Relaxed crystal structures

Sr3CdV12O32 (C2/m), relaxed in r2SCAN+U:
{"group": "C2/m", "cell": {"a": 14.094, "b": 11.205, "c": 10.723, "beta": 128.63}, "sites": [["Sr", "2a", 0, 0, 0], ["Sr", "4f", 0.25, 0.25, 0.5], ["Cd", "2b", 0, 0.5, 0], ["V", "4h", 0, 0.2475, 0.5], ["V", "4i", 0.1829, 0, 0.6442], ["V", "4i", 0.2664, 0, 0.012], ["V", "4i", 0.3301, 0, 0.3732], ["V", "8j", 0.0747, 0.2449, 0.8717], ["O", "4i", 0.1691, 0, 0.7922], ["O", "4i", 0.1879, 0, 0.3006], ["O", "4i", 0.3282, 0, 0.7223], ["O", "4i", 0.3457, 0, 0.225], ["O", "8j", 0.0662, 0.2247, 0.1994], ["O", "8j", 0.0825, 0.2468, 0.7168], ["O", "8j", 0.1066, 0.3699, 0.5163], ["O", "8j", 0.115, 0.1279, 0.5297], ["O", "8j", 0.123, 0.3834, 0.9719], ["O", "8j", 0.1557, 0.124, 0.9928]]}

Sr3ZnV12O32 (Cm), relaxed in r2SCAN+U:
{"group": "Cm", "cell": {"a": 13.809, "b": 11.204, "c": 10.587, "beta": 127.18}, "sites": [["Sr", "2a", 0, 0, 0], ["Sr", "4b", 0.2358, 0.2535, 0.4522], ["Zn", "2a", 0.4674, 0, 0.9372], ["V", "2a", 0.1822, 0, 0.6232], ["V", "2a", 0.2617, 0, 0.9886], ["V", "2a", 0.3298, 0, 0.3578], ["V", "2a", 0.6747, 0, 0.6238], ["V", "2a", 0.7118, 0, 0.9697], ["V", "2a", 0.8226, 0, 0.3551], ["V", "4b", 0.006, 0.2499, 0.4885], ["V", "4b", 0.0636, 0.2464, 0.8494], ["V", "4b", 0.4161, 0.2534, 0.1002], ["O", "2a", 0.1636, 0, 0.7683], ["O", "2a", 0.1891, 0, 0.2979], ["O", "2a", 0.3304, 0, 0.7059], ["O", "2a", 0.3368, 0, 0.1988], ["O", "2a", 0.6433, 0, 0.7601], ["O", "2a", 0.6873, 0, 0.3126], ["O", "2a", 0.8135, 0, 0.1847], ["O", "2a", 0.8196, 0, 0.7101], ["O", "4b", 0.0526, 0.212, 0.1548], ["O", "4b", 0.0829, 0.2516, 0.7018], ["O", "4b", 0.0961, 0.3872, 0.9494], ["O", "4b", 0.1149, 0.3713, 0.5095], ["O", "4b", 0.1171, 0.1281, 0.51], ["O", "4b", 0.1475, 0.126, 0.9692], ["O", "4b", 0.3246, 0.3702, 0.987], ["O", "4b", 0.3757, 0.1127, 0.0008], ["O", "4b", 0.3933, 0.3707, 0.4612], ["O", "4b", 0.3938, 0.1294, 0.4658], ["O", "4b", 0.4208, 0.2781, 0.7652], ["O", "4b", 0.4249, 0.2463, 0.2699]]}

Sr3SnV12O32 (Cm), relaxed in r2SCAN+U:
{"group": "Cm", "cell": {"a": 14.422, "b": 11.179, "c": 10.8, "beta": 128.55}, "sites": [["Sr", "2a", 0, 0, 0], ["Sr", "4b", 0.2476, 0.258, 0.4802], ["Sn", "2a", 0.4637, 0, 0.9679], ["V", "2a", 0.1735, 0, 0.6249], ["V", "2a", 0.2442, 0, 0.9921], ["V", "2a", 0.3292, 0, 0.362], ["V", "2a", 0.6767, 0, 0.6267], ["V", "2a", 0.7414, 0, 0.9902], ["V", "2a", 0.8295, 0, 0.37], ["V", "4b", 0.0058, 0.251, 0.4943], ["V", "4b", 0.0718, 0.2489, 0.8544], ["V", "4b", 0.4206, 0.2517, 0.1188], ["O", "2a", 0.1593, 0, 0.7693], ["O", "2a", 0.191, 0, 0.2963], ["O", "2a", 0.32, 0, 0.7144], ["O", "2a", 0.3352, 0, 0.2053], ["O", "2a", 0.6634, 0, 0.774], ["O", "2a", 0.7009, 0, 0.3332], ["O", "2a", 0.817, 0, 0.702], ["O", "2a", 0.8202, 0, 0.2005], ["O", "4b", 0.058, 0.242, 0.1831], ["O", "4b", 0.0867, 0.2501, 0.7068], ["O", "4b", 0.1118, 0.3709, 0.5129], ["O", "4b", 0.1129, 0.1293, 0.5126], ["O", "4b", 0.136, 0.3763, 0.9639], ["O", "4b", 0.1378, 0.1189, 0.969], ["O", "4b", 0.3525, 0.3797, 0.0101], ["O", "4b", 0.3547, 0.1192, 0.0039], ["O", "4b", 0.3942, 0.1296, 0.4709], ["O", "4b", 0.3989, 0.3704, 0.4753], ["O", "4b", 0.4182, 0.2496, 0.276], ["O", "4b", 0.4313, 0.2521, 0.7787]]}

Sr3NiV12O32 (Cm), relaxed in r2SCAN+U:
{"group": "Cm", "cell": {"a": 13.735, "b": 11.23, "c": 10.725, "beta": 128.55}, "sites": [["Sr", "2a", 0, 0, 0], ["Sr", "4b", 0.2379, 0.2471, 0.4655], ["Ni", "2a", 0.4937, 0, 0.9855], ["V", "2a", 0.1891, 0, 0.6445], ["V", "2a", 0.2666, 0, 0.9981], ["V", "2a", 0.3287, 0, 0.361], ["V", "2a", 0.6703, 0, 0.621], ["V", "2a", 0.7125, 0, 0.9648], ["V", "2a", 0.8071, 0, 0.3279], ["V", "4b", 0.0016, 0.2458, 0.4892], ["V", "4b", 0.0646, 0.2464, 0.8537], ["V", "4b", 0.4186, 0.2549, 0.1063], ["O", "2a", 0.1606, 0, 0.7786], ["O", "2a", 0.1856, 0, 0.2995], ["O", "2a", 0.3391, 0, 0.2079], ["O", "2a", 0.3416, 0, 0.7411], ["O", "2a", 0.6392, 0, 0.7561], ["O", "2a", 0.6549, 0, 0.2379], ["O", "2a", 0.818, 0, 0.7074], ["O", "2a", 0.8272, 0, 0.1865], ["O", "4b", 0.0584, 0.212, 0.1662], ["O", "4b", 0.0775, 0.2467, 0.7019], ["O", "4b", 0.1016, 0.3869, 0.9532], ["O", "4b", 0.1107, 0.3703, 0.5089], ["O", "4b", 0.1213, 0.1264, 0.5262], ["O", "4b", 0.1505, 0.1278, 0.9769], ["O", "4b", 0.3251, 0.3694, 0.9837], ["O", "4b", 0.3766, 0.3725, 0.4441], ["O", "4b", 0.3818, 0.1121, 0.0151], ["O", "4b", 0.3929, 0.1299, 0.4688], ["O", "4b", 0.4193, 0.2775, 0.7721], ["O", "4b", 0.4245, 0.2518, 0.2722]]}

Sr3MgV12O32 (C2/m), relaxed in r2SCAN+U:
{"group": "C2/m", "cell": {"a": 13.847, "b": 11.222, "c": 10.679, "beta": 128.56}, "sites": [["Sr", "2a", 0, 0, 0], ["Sr", "4f", 0.25, 0.25, 0.5], ["Mg", "2b", 0, 0.5, 0], ["V", "4h", 0, 0.2461, 0.5], ["V", "4i", 0.1885, 0, 0.6539], ["V", "4i", 0.2762, 0, 0.0169], ["V", "4i", 0.3307, 0, 0.3729], ["V", "8j", 0.0746, 0.2448, 0.8749], ["O", "4i", 0.1675, 0, 0.7955], ["O", "4i", 0.1863, 0, 0.2992], ["O", "4i", 0.3387, 0, 0.7434], ["O", "4i", 0.3511, 0, 0.2278], ["O", "8j", 0.0673, 0.2169, 0.196], ["O", "8j", 0.0797, 0.2469, 0.7166], ["O", "8j", 0.107, 0.3701, 0.5165], ["O", "8j", 0.112, 0.3865, 0.9697], ["O", "8j", 0.1198, 0.1271, 0.5368], ["O", "8j", 0.1631, 0.128, 0.9987]]}

Sr3PbV12O32 (C2/m), relaxed in r2SCAN+U:
{"group": "C2/m", "cell": {"a": 14.389, "b": 11.187, "c": 10.81, "beta": 128.75}, "sites": [["Sr", "2a", 0, 0, 0], ["Sr", "4f", 0.25, 0.25, 0.5], ["Pb", "2b", 0, 0.5, 0], ["V", "4h", 0, 0.2497, 0.5], ["V", "4i", 0.1749, 0, 0.6315], ["V", "4i", 0.2515, 0, 0.0017], ["V", "4i", 0.3268, 0, 0.3692], ["V", "8j", 0.0757, 0.2484, 0.8679], ["O", "4i", 0.169, 0, 0.7861], ["O", "4i", 0.1871, 0, 0.2993], ["O", "4i", 0.3144, 0, 0.6985], ["O", "4i", 0.3358, 0, 0.2168], ["O", "8j", 0.0639, 0.2461, 0.2017], ["O", "8j", 0.0843, 0.2489, 0.7155], ["O", "8j", 0.1081, 0.3705, 0.5199], ["O", "8j", 0.1087, 0.1292, 0.5205], ["O", "8j", 0.1405, 0.3785, 0.9784], ["O", "8j", 0.1426, 0.1199, 0.9804]]}

Sr3HgV12O32 (C2/m), relaxed in r2SCAN+U:
{"group": "C2/m", "cell": {"a": 14.16, "b": 11.197, "c": 10.688, "beta": 128.23}, "sites": [["Sr", "2a", 0, 0, 0], ["Sr", "4f", 0.25, 0.25, 0.5], ["Hg", "2b", 0, 0.5, 0], ["V", "4h", 0, 0.2488, 0.5], ["V", "4i", 0.1788, 0, 0.6352], ["V", "4i", 0.2639, 0, 0.0083], ["V", "4i", 0.3295, 0, 0.3723], ["V", "8j", 0.0748, 0.2452, 0.8714], ["O", "4i", 0.1721, 0, 0.791], ["O", "4i", 0.1885, 0, 0.3005], ["O", "4i", 0.3194, 0, 0.7011], ["O", "4i", 0.3435, 0, 0.2223], ["O", "8j", 0.065, 0.2257, 0.1993], ["O", "8j", 0.0837, 0.2482, 0.7174], ["O", "8j", 0.1069, 0.37, 0.5169], ["O", "8j", 0.111, 0.1287, 0.5234], ["O", "8j", 0.1254, 0.3832, 0.9741], ["O", "8j", 0.1539, 0.1232, 0.9903]]}

Sr3CaV12O32 (C2/m), relaxed in r2SCAN+U:
{"group": "C2/m", "cell": {"a": 14.192, "b": 11.191, "c": 10.75, "beta": 128.68}, "sites": [["Sr", "2a", 0, 0, 0], ["Sr", "4f", 0.25, 0.25, 0.5], ["Ca", "2b", 0, 0.5, 0], ["V", "4h", 0, 0.2483, 0.5], ["V", "4i", 0.18, 0, 0.6403], ["V", "4i", 0.2611, 0, 0.0082], ["V", "4i", 0.3287, 0, 0.3717], ["V", "8j", 0.0751, 0.2465, 0.8707], ["O", "4i", 0.1675, 0, 0.7895], ["O", "4i", 0.1873, 0, 0.3003], ["O", "4i", 0.3237, 0, 0.7168], ["O", "4i", 0.3421, 0, 0.2223], ["O", "8j", 0.0657, 0.2333, 0.1997], ["O", "8j", 0.083, 0.2477, 0.7164], ["O", "8j", 0.1072, 0.3701, 0.5174], ["O", "8j", 0.113, 0.1283, 0.5267], ["O", "8j", 0.1291, 0.3822, 0.9743], ["O", "8j", 0.1509, 0.1227, 0.9889]]}

Sr3ZnV12O32 (Cm), relaxed in HSE06:
{"group": "Cm", "cell": {"a": 13.834, "b": 11.129, "c": 10.764, "beta": 127.09}, "sites": [["Sr", "2a", 0, 0, 0], ["Sr", "4b", 0.2324, 0.2541, 0.4465], ["Zn", "2a", 0.4634, 0, 0.9309], ["V", "2a", 0.1819, 0, 0.6235], ["V", "2a", 0.2575, 0, 0.9823], ["V", "2a", 0.324, 0, 0.347], ["V", "2a", 0.6777, 0, 0.6299], ["V", "2a", 0.7094, 0, 0.9678], ["V", "2a", 0.8193, 0, 0.3503], ["V", "4b", 0.0061, 0.2507, 0.486], ["V", "4b", 0.0572, 0.247, 0.8377], ["V", "4b", 0.4174, 0.2527, 0.1023], ["O", "2a", 0.1653, 0, 0.7666], ["O", "2a", 0.1868, 0, 0.2944], ["O", "2a", 0.3224, 0, 0.184], ["O", "2a", 0.3279, 0, 0.704], ["O", "2a", 0.649, 0, 0.7655], ["O", "2a", 0.6893, 0, 0.3193], ["O", "2a", 0.8001, 0, 0.1768], ["O", "2a", 0.821, 0, 0.7164], ["O", "4b", 0.0506, 0.2138, 0.1493], ["O", "4b", 0.0742, 0.2528, 0.6908], ["O", "4b", 0.0915, 0.3864, 0.9389], ["O", "4b", 0.1183, 0.1281, 0.5124], ["O", "4b", 0.1191, 0.3717, 0.517], ["O", "4b", 0.1386, 0.1264, 0.9539], ["O", "4b", 0.3266, 0.3699, 0.9954], ["O", "4b", 0.3728, 0.1132, 0.001], ["O", "4b", 0.3888, 0.1289, 0.4519], ["O", "4b", 0.3902, 0.37, 0.4507], ["O", "4b", 0.4163, 0.2753, 0.7552], ["O", "4b", 0.4345, 0.2439, 0.2737]]}
